Relaxed structures from a DFT study of TiCl4 adsorbed on bare In0.5Ga0.5As(110)

They can include metastable forms and reference structures, such as a clean host or a free molecule. Learned potentials proposed many of the starting structures, and made any amorphous part.

A slab (As30Cl4Ga15In15Ti), relaxed in r2SCAN+rVV10 with the first 24 atoms held:
65
Lattice="10.1604 0 0 -0.0606 14.3474 0 0 0 30" pbc="T T F"
As 9.29 2.441 5
As 2.495 7.223 5.001
As 5.863 12.005 5.002
As 2.868 0.101 5.187
As 6.235 4.884 5.186
As 9.6 9.665 5.185
In 0.324 0.246 5.726
In 3.692 5.027 5.726
In 7.057 9.808 5.729
Ga 7.025 2.679 5.833
Ga 0.23 7.46 5.834
Ga 3.598 12.243 5.835
As 5.894 1.146 7.337
In 0.028 3.471 7.277
As 9.26 5.927 7.338
In 3.393 8.253 7.279
As 2.467 10.711 7.339
In 6.761 13.036 7.279
Ga 3.418 1.101 7.382
Ga 6.785 5.884 7.382
Ga -0.008 10.668 7.379
As 2.648 3.445 7.492
As 6.013 8.226 7.495
As 9.381 13.01 7.493
As 5.927 4.775 9.437
As 9.29 9.541 9.43
As 2.498 14.344 9.443
In 6.858 2.328 9.467
As 9.477 2.277 9.532
Ga 3.445 4.674 9.498
As 2.677 7.049 9.537
In 0.047 7.079 9.494
Ga 6.813 9.451 9.495
As 6.034 11.815 9.525
In 3.408 11.893 9.479
Ga 0.018 14.266 9.483
Ga 6.867 13.149 11.434
As 2.535 3.515 11.488
As 5.902 8.245 11.475
As 9.308 13.121 11.489
As 6.062 1.07 11.594
Ga 0.068 3.434 11.61
As 9.428 5.785 11.63
Ga 3.433 8.206 11.611
As 2.618 10.562 11.604
In 3.431 1.052 11.719
In 6.796 5.76 11.746
In -0.014 10.637 11.677
Ga 0.351 7.35 13.124
Ga 3.463 12.207 13.144
In 3.686 4.996 13.285
In 7.126 9.64 13.272
In 0.164 0.216 13.448
Ga 7.106 2.416 13.367
As 5.919 11.993 13.455
As 9.498 2.645 13.79
As 2.685 7.358 13.796
As 6.138 4.591 14.018
As 9.587 9.433 13.99
As 2.661 14.262 14.02
Cl 6.438 0.894 15.189
Cl 9.024 13.284 15.45
Ti 6.697 12.883 15.666
Cl 7.231 10.866 16.511
Cl 4.879 13.058 16.907

A slab (As30Cl4Ga15In15Ti), relaxed in r2SCAN+rVV10 with the first 24 atoms held:
65
Lattice="10.1604 0 0 -0.0606 14.3474 0 0 0 30" pbc="T T F"
As 9.29 2.441 5
As 2.495 7.223 5.001
As 5.863 12.005 5.002
As 2.868 0.101 5.187
As 6.235 4.884 5.186
As 9.6 9.665 5.185
In 0.324 0.246 5.726
In 3.692 5.027 5.726
In 7.057 9.808 5.729
Ga 7.025 2.679 5.833
Ga 0.23 7.46 5.834
Ga 3.598 12.243 5.835
As 5.894 1.146 7.337
In 0.028 3.471 7.277
As 9.26 5.927 7.338
In 3.393 8.253 7.279
As 2.467 10.711 7.339
In 6.761 13.036 7.279
Ga 3.418 1.101 7.382
Ga 6.785 5.884 7.382
Ga -0.008 10.668 7.379
As 2.648 3.445 7.492
As 6.013 8.226 7.495
As 9.381 13.01 7.493
As 5.926 4.761 9.438
As 9.295 9.543 9.435
As 2.505 14.339 9.431
In 6.843 2.3 9.497
As 9.468 2.278 9.531
Ga 3.442 4.681 9.495
In 0.05 7.082 9.492
As 2.68 7.055 9.54
Ga 6.815 9.469 9.486
As 6.034 11.83 9.54
In 3.408 11.882 9.488
Ga 0.027 14.275 9.455
As 9.319 13.118 11.425
As 2.529 3.513 11.481
As 5.901 8.279 11.469
Ga 6.881 13.089 11.51
As 6.053 1.03 11.646
Ga 0.061 3.431 11.609
As 9.43 5.785 11.631
Ga 3.428 8.229 11.61
As 2.63 10.581 11.633
In 3.41 1.046 11.713
In 6.8 5.803 11.717
In 0.002 10.648 11.681
Ga 0.346 7.352 13.13
Ga 3.55 12.191 13.193
Ga 7.108 2.523 13.27
In 3.667 5.012 13.263
In 7.13 9.676 13.254
In 0.156 0.193 13.386
As 5.98 12.02 13.597
As 9.477 2.619 13.796
As 2.681 7.367 13.795
As 6.127 4.639 13.999
As 9.581 9.433 13.99
As 2.639 14.257 13.991
Cl 8.835 12.986 15.032
Cl 6.434 1.046 15.58
Ti 6.605 13.192 15.892
Cl 4.52 12.604 16.435
Cl 7.429 12.539 17.835

A slab (As30Cl4Ga15In15Ti), relaxed in r2SCAN+rVV10 with the first 24 atoms held:
65
Lattice="10.1604 0 0 -0.0606 14.3474 0 0 0 30" pbc="T T F"
As 9.29 2.441 5
As 2.495 7.223 5.001
As 5.863 12.005 5.002
As 2.868 0.101 5.187
As 6.235 4.884 5.186
As 9.6 9.665 5.185
In 0.324 0.246 5.726
In 3.692 5.027 5.726
In 7.057 9.808 5.729
Ga 7.025 2.679 5.833
Ga 0.23 7.46 5.834
Ga 3.598 12.243 5.835
As 5.894 1.146 7.337
In 0.028 3.471 7.277
As 9.26 5.927 7.338
In 3.393 8.253 7.279
As 2.467 10.711 7.339
In 6.761 13.036 7.279
Ga 3.418 1.101 7.382
Ga 6.785 5.884 7.382
Ga -0.008 10.668 7.379
As 2.648 3.445 7.492
As 6.013 8.226 7.495
As 9.381 13.01 7.493
As 5.928 4.774 9.436
As 9.291 9.54 9.43
As 2.499 14.343 9.443
In 6.859 2.328 9.467
As 9.479 2.277 9.532
Ga 3.446 4.674 9.498
As 2.677 7.048 9.538
In 0.048 7.079 9.494
Ga 6.813 9.45 9.495
As 6.035 11.815 9.526
In 3.409 11.892 9.479
Ga 0.019 14.265 9.483
Ga 6.869 13.148 11.435
As 2.537 3.514 11.489
As 5.902 8.244 11.475
As 9.309 13.12 11.491
As 6.065 1.069 11.593
Ga 0.07 3.433 11.61
As 9.429 5.784 11.63
Ga 3.434 8.206 11.612
As 2.619 10.562 11.605
In 3.433 1.051 11.719
In 6.797 5.76 11.746
In -0.013 10.636 11.677
Ga 0.353 7.349 13.123
Ga 3.465 12.205 13.146
In 3.687 4.995 13.285
In 7.127 9.639 13.272
In 0.168 0.216 13.448
Ga 7.109 2.416 13.365
As 5.922 11.992 13.458
As 9.5 2.645 13.79
As 2.687 7.357 13.796
As 6.139 4.59 14.017
As 9.588 9.431 13.989
As 2.665 14.261 14.021
Cl 6.442 0.892 15.184
Cl 9.032 13.286 15.457
Ti 6.707 12.882 15.668
Cl 7.237 10.86 16.504
Cl 4.901 13.062 16.924

A slab (As30Cl4Ga15In15Ti), relaxed in r2SCAN+rVV10 with the first 24 atoms held:
65
Lattice="10.1604 0 0 -0.0606 14.3474 0 0 0 30" pbc="T T F"
As 9.29 2.441 5
As 2.495 7.223 5.001
As 5.863 12.005 5.002
As 2.868 0.101 5.187
As 6.235 4.884 5.186
As 9.6 9.665 5.185
In 0.324 0.246 5.726
In 3.692 5.027 5.726
In 7.057 9.808 5.729
Ga 7.025 2.679 5.833
Ga 0.23 7.46 5.834
Ga 3.598 12.243 5.835
As 5.894 1.146 7.337
In 0.028 3.471 7.277
As 9.26 5.927 7.338
In 3.393 8.253 7.279
As 2.467 10.711 7.339
In 6.761 13.036 7.279
Ga 3.418 1.101 7.382
Ga 6.785 5.884 7.382
Ga -0.008 10.668 7.379
As 2.648 3.445 7.492
As 6.013 8.226 7.495
As 9.381 13.01 7.493
As 5.932 4.764 9.427
As 9.287 9.55 9.427
As 2.49 14.319 9.427
In 6.835 2.307 9.496
As 9.465 2.26 9.524
Ga 3.454 4.691 9.481
In 0.052 7.099 9.482
As 2.677 7.051 9.537
Ga 6.801 9.476 9.487
As 6.049 11.843 9.543
In 3.424 11.864 9.49
Ga 0.018 14.238 9.503
Ga 0.177 3.582 11.421
As 2.604 3.51 11.494
As 5.908 8.294 11.468
As 9.25 13.073 11.482
As 6.046 1.003 11.599
As 9.414 5.834 11.643
Ga 3.443 8.242 11.59
As 2.638 10.579 11.632
Ga 6.779 13.009 11.631
In 3.426 1.004 11.693
In 6.77 5.821 11.701
In 0.008 10.615 11.687
Ga 3.725 12.14 13.143
Ga 0.346 7.401 13.151
In 7.035 9.804 13.246
In 3.67 5.06 13.29
Ga 6.848 2.452 13.382
As 9.369 2.45 13.412
In 0.257 14.298 13.441
As 2.681 7.405 13.792
As 6.052 12.135 13.821
As 6.135 4.7 13.993
As 9.506 9.442 13.974
As 2.786 14.203 13.991
Cl 6.679 1.273 15.389
Ti 9.125 1.884 15.743
Cl 9.273 13.812 15.718
Cl 1.083 2.042 16.391
Cl 8.388 3.626 16.88
